Relaxed point defects in SrBi2O6 (P-31m)

Each is one defect in a periodic cell, named by the atoms that it adds and removes. Nearby atoms may have rearranged, and its site needn't be the most stable one. Unless it was free, the lattice is the bulk crystal's, which may come from another functional.

O in place of one Bi atom (Bi11O37Sr6, charge +4, atomic moments summing to 0.8 μB), loosely relaxed in r2SCAN:
54
Lattice="8.3567 4.8247 0 0 9.6495 0 0 0 10.7382" pbc="T T T"
O 8.132 9.496 1.281
O 4.415 11.594 1.331
O 7.337 12.751 1.366
O 1.938 6.724 1.479
O 2.207 9.601 1.458
O 1.671 3.342 1.592
O 5.1 5.068 1.68
O 4.99 8.038 2.141
O 0.386 3.81 2.233
O 7.985 6.246 2.41
Bi 0.083 6.572 2.473
Bi 2.766 1.609 2.593
Bi 5.559 3.217 2.582
Bi 2.925 8.048 2.824
Bi 5.654 6.35 3.313
O 0.493 1.399 3.397
O 0.671 4.594 3.399
O 6.611 11.226 3.495
O 3.736 3.022 3.773
O 1.078 7.728 3.868
O 3.293 9.762 3.992
O 6.286 4.504 4.105
O 3.733 6.552 4.08
O 6.681 7.441 5.05
Sr 2.589 4.794 5.418
Sr 5.536 9.845 5.408
Sr 0.088 9.356 5.465
O 7.032 6.689 6.195
O 1.636 2.955 6.784
O 4.653 4.834 6.813
O 4.432 8.003 6.821
O 7.66 9.687 6.832
O 4.434 11.514 6.824
O 7.186 12.577 6.787
O 1.651 6.721 6.859
O 2 9.707 6.916
Bi 5.419 6.478 7.849
Bi 5.494 3.258 7.997
Bi 2.75 1.647 8.057
Bi 0.045 3.35 8.059
Bi 2.709 8.102 8.068
Bi 8.29 11.321 8.083
O 6.384 4.94 8.945
O 6.596 7.813 9.014
O 0.97 1.861 9.209
O 3.753 3.133 9.182
O 0.746 4.909 9.226
O 3.85 6.743 9.225
O 6.511 11.47 9.226
O 0.965 7.915 9.252
O 3.418 9.705 9.271
Sr 8.344 4.881 10.618
Sr 2.928 4.971 10.666
Sr 5.449 9.592 10.66
